Relaxed point defects in GaGeSe3 (P-31m)

Each is one defect in a periodic cell, named by the atoms that it adds and removes. Nearby atoms may have rearranged, and its site needn't be the most stable one. Unless it was free, the lattice is the bulk crystal's, which may come from another functional.

One Se vacancy (Ga12Ge12Se35), relaxed in r2SCAN+rVV10:
59
Lattice="-9.5975 -5.5411 0 9.5975 -5.5411 0 -19.1949 0 13.4047" pbc="T T T"
Ga -0.232 -7.31 0.046
Ga 6.334 -7.309 0.036
Ga -0.132 -3.626 0.228
Ge -3.569 -5.519 1.086
Ge 2.985 -5.45 1.203
Se -4.688 -3.466 1.488
Se -1.521 -8.971 1.57
Se 1.872 -7.538 1.555
Se -5.138 -7.24 1.55
Se 5.316 -5.434 1.609
Se -1.275 -5.506 1.711
Se -1.388 -1.908 1.706
Ge -9.582 -5.396 1.893
Se 1.736 -3.65 1.944
Se -5.482 -8.983 5.015
Se -8.675 -7.445 5.041
Se -2.282 -7.438 5.017
Se -12.128 -5.439 5.011
Se -5.748 -5.426 5.005
Se -8.68 -3.426 5.039
Se -2.274 -3.443 5.018
Se -5.481 -1.888 5.008
Se 0.645 -5.458 5.064
Ge -16.232 -5.438 5.526
Ge -9.824 -5.437 5.517
Ge -3.436 -5.439 5.497
Ga -9.829 -9.136 6.713
Ga -13.02 -7.293 6.665
Ga -6.637 -7.283 6.68
Ga -13.021 -3.58 6.666
Ga -6.629 -3.588 6.679
Ga -9.813 -1.744 6.723
Ge -3.431 -5.435 7.845
Ge -16.212 -5.44 7.877
Ge -9.83 -5.438 7.865
Se -14.175 -8.973 8.333
Se -13.892 -5.438 8.335
Se -7.522 -5.44 8.345
Se -14.183 -1.892 8.332
Se -17.359 -7.438 8.385
Se -10.975 -7.439 8.359
Se -20.329 -5.436 8.375
Se -17.366 -3.442 8.378
Se -10.979 -3.439 8.357
Se -24.754 -5.304 11.424
Se -14.916 -7.245 11.577
Se -14.821 -3.584 11.552
Se -21.38 -7.459 11.661
Se -18.189 -9.07 11.81
Se -11.729 -5.573 11.789
Se -18.526 -5.411 11.788
Se -21.353 -3.432 11.76
Se -18.108 -1.904 11.971
Ge -22.495 -5.441 12.153
Ge -16.223 -5.389 12.247
Ge -9.551 -5.459 12.845
Ga -15.819 -1.689 12.784
Ga -16.032 -8.842 13.055
Ga -12.826 -3.866 13.213
